Relaxed surfaces of Ge7Te8 (Fm-3m)

Miller indices refer to the conventional cell with roughly a = 11.9 Å. A slab's termination, or an adsorbate's site, needn't be the most stable one. Unless it was free, the lattice is the bulk crystal's, which may come from another functional.

A (100) slab (14 Ge and 16 Te atoms), relaxed in r2SCAN with the first 15 atoms held:
30
Lattice="8.317 0 0 0 8.317 0 0 0 23.0876" pbc="T T F"
Ge 4.159 0 10.077
Te 2.084 2.084 10.077
Te 6.233 2.084 10.077
Ge 0 4.159 10.077
Ge 4.159 4.159 10.077
Te 2.084 6.233 10.077
Te 6.233 6.233 10.077
Te 0 0 13.023
Te 4.159 0 13.017
Ge 2.079 2.079 13.017
Ge 6.238 2.079 13.017
Te 0 4.159 13.017
Te 4.159 4.159 13.011
Ge 2.079 6.238 13.017
Ge 6.238 6.238 13.017
Te 0 0 6.834
Te 4.159 4.159 7.01
Te 4.159 0 7.077
Te 0 4.159 7.077
Ge 2.048 2.048 7.368
Ge 6.269 2.048 7.368
Ge 2.048 6.269 7.368
Ge 6.269 6.269 7.368
Ge 0 0 15.695
Ge 4.159 0 15.743
Ge 0 4.159 15.743
Te 2.057 2.057 15.9
Te 6.26 2.057 15.9
Te 2.057 6.26 15.9
Te 6.26 6.26 15.9

A (111) slab (28 Ge and 32 Te atoms), relaxed in r2SCAN with the first 22 atoms held:
60
Lattice="8.317 0 0 0 14.4055 0 0 0 27.8416" pbc="T T F"
Te 0 0 12.223
Te 4.159 0.005 12.22
Te 2.084 3.599 12.22
Te 6.233 3.599 12.22
Te 0 7.208 12.22
Te 4.159 7.203 12.223
Te 2.075 10.802 12.22
Te 6.242 10.802 12.22
Ge 2.079 1.2 13.921
Ge 6.238 1.2 13.921
Ge 4.159 4.802 13.921
Ge 2.079 8.403 13.921
Ge 6.238 8.403 13.921
Ge 0 12.005 13.921
Te 0 2.396 15.622
Te 4.159 2.401 15.619
Te 2.084 6.005 15.622
Te 6.233 6.005 15.622
Te 0 9.604 15.619
Te 4.159 9.599 15.622
Te 2.075 13.208 15.622
Te 6.242 13.208 15.622
Ge 4.113 0.069 7.32
Ge 6.174 3.551 7.354
Ge 2.051 10.816 7.374
Te 6.198 1.169 8.724
Te 4.171 4.758 8.719
Te 8.248 4.764 8.733
Te 2.085 8.475 8.75
Te 4.171 12.067 8.729
Te 2.113 1.179 8.759
Te 6.301 8.418 8.811
Te 0.02 11.928 8.782
Ge 6.198 6.031 10.153
Ge 4.198 9.388 10.326
Ge 1.992 13.217 10.272
Ge 4.169 2.399 10.529
Ge 8.287 2.649 10.58
Ge 0.036 9.604 10.559
Ge 2.022 5.984 10.763
Ge 6.147 13.165 10.784
Ge 1.989 3.642 17.058
Ge 6.181 10.822 17.078
Ge 0.011 0.002 17.313
Ge 4.195 7.202 17.282
Ge 4.128 14.157 17.262
Ge 0.04 7.418 17.515
Ge 6.15 3.589 17.57
Ge 2.04 10.775 17.688
Te 2.142 8.389 19.03
Te 2.039 1.232 19.118
Te 6.271 1.221 19.083
Te 0.012 4.74 19.113
Te 4.179 4.879 19.059
Te 6.243 8.331 19.092
Te 0.013 12.048 19.122
Te 4.09 12.042 19.108
Ge 8.272 2.331 20.522
Ge 6.209 5.991 20.468
Ge 2.016 13.255 20.487

A (311) slab (21 Ge and 24 Te atoms), relaxed in r2SCAN with the first 19 atoms held:
45
Lattice="8.317 0 0 -4.1585 13.7922 0 0 0 26.6723" pbc="T T F"
Te 2.075 4.385 11.561
Te 6.242 4.385 11.561
Te 0 11.282 11.569
Te 4.159 11.285 11.563
Ge 0 6.269 12.45
Ge -2.079 13.165 12.45
Ge 2.079 13.165 12.45
Te 0 1.256 13.331
Te 4.159 1.254 13.336
Te -2.075 8.154 13.338
Te 2.075 8.154 13.338
Ge 2.079 3.135 14.223
Ge 6.238 3.135 14.223
Ge 0 10.031 14.223
Ge 4.159 10.031 14.223
Te 0 5.015 15.109
Te 4.159 5.013 15.115
Te -2.075 11.908 15.108
Te 2.075 11.908 15.108
Ge 6.284 2.073 7.35
Te 4.131 3.768 7.948
Te -0.079 3.804 7.999
Ge 6.212 5.382 9.031
Ge 2.227 5.76 9.269
Te 4.122 7.739 9.527
Te 6.244 0.664 9.666
Te 0.02 7.594 9.729
Te 2.011 0.558 9.874
Ge 4.066 2.305 10.319
Ge 0.022 2.473 10.7
Ge 2.1 9.181 10.84
Ge -2.06 9.24 10.904
Ge 0.013 13.753 15.729
Ge 2.099 6.661 16.187
Ge -1.961 7.03 16.405
Te 6.266 1.878 16.849
Te 2.114 1.914 16.897
Te 0.023 8.91 16.955
Te 4.237 8.881 17.039
Ge -0.014 3.569 17.449
Ge 4.197 3.805 17.526
Ge -1.989 10.622 17.579
Te 2.232 5.63 18.729
Te 6.256 5.681 18.795
Ge 4.22 7.365 19.388

A (210) slab (28 Ge and 32 Te atoms), relaxed in r2SCAN with the first 22 atoms held:
60
Lattice="11.762 0 0 -5.881 13.1503 0 0 0 24.783" pbc="T T F"
Te 0 1.318 11.07
Ge 2.941 1.315 11.075
Te 5.881 1.312 11.081
Ge 8.822 1.315 11.075
Te -2.947 7.89 11.075
Te 2.947 7.89 11.075
Ge 5.881 7.89 11.075
Ge 0 3.945 12.39
Te 2.941 3.945 12.39
Ge 5.881 3.945 12.39
Te 8.822 3.945 12.39
Ge -2.941 10.52 12.39
Te 0 10.526 12.393
Ge 2.941 10.52 12.39
Te 5.881 10.515 12.387
Te 2.947 0 13.705
Ge 5.881 0 13.705
Te 8.815 0 13.705
Ge -2.941 6.575 13.705
Te 0 6.572 13.711
Ge 2.941 6.575 13.705
Te 5.881 6.578 13.7
Te 2.922 6.451 6.991
Te 8.84 6.451 6.991
Ge 0 6.726 7.409
Ge 5.881 6.686 7.382
Te 0 9.274 8.133
Te 5.881 9.236 8.277
Te 2.972 2.416 8.503
Te 8.79 2.416 8.503
Ge -2.895 8.81 8.487
Ge 2.895 8.81 8.487
Ge 0 2.644 8.671
Ge 2.982 4.965 9.329
Ge 8.78 4.965 9.329
Te 5.881 5.229 9.623
Te 0 5.227 9.739
Te -2.945 11.843 9.883
Te 2.945 11.843 9.883
Ge 5.881 11.708 10.027
Ge 0 11.807 10.055
Ge 2.992 2.594 14.764
Ge 8.77 2.594 14.764
Te 0 2.591 15.033
Te 5.881 2.725 14.966
Te -2.968 9.324 15.283
Te 2.968 9.324 15.283
Ge 0 5.096 15.837
Ge 0 9.598 15.763
Ge 5.881 9.389 15.923
Ge -3.059 11.944 16.182
Ge 3.059 11.944 16.182
Te 0 12.196 16.456
Te 2.532 5.396 16.638
Te 9.23 5.396 16.638
Te 5.881 11.939 16.799
Ge -2.836 7.896 17.652
Ge 2.836 7.896 17.652
Te 5.881 7.767 18.009
Te 0 8.45 18.175
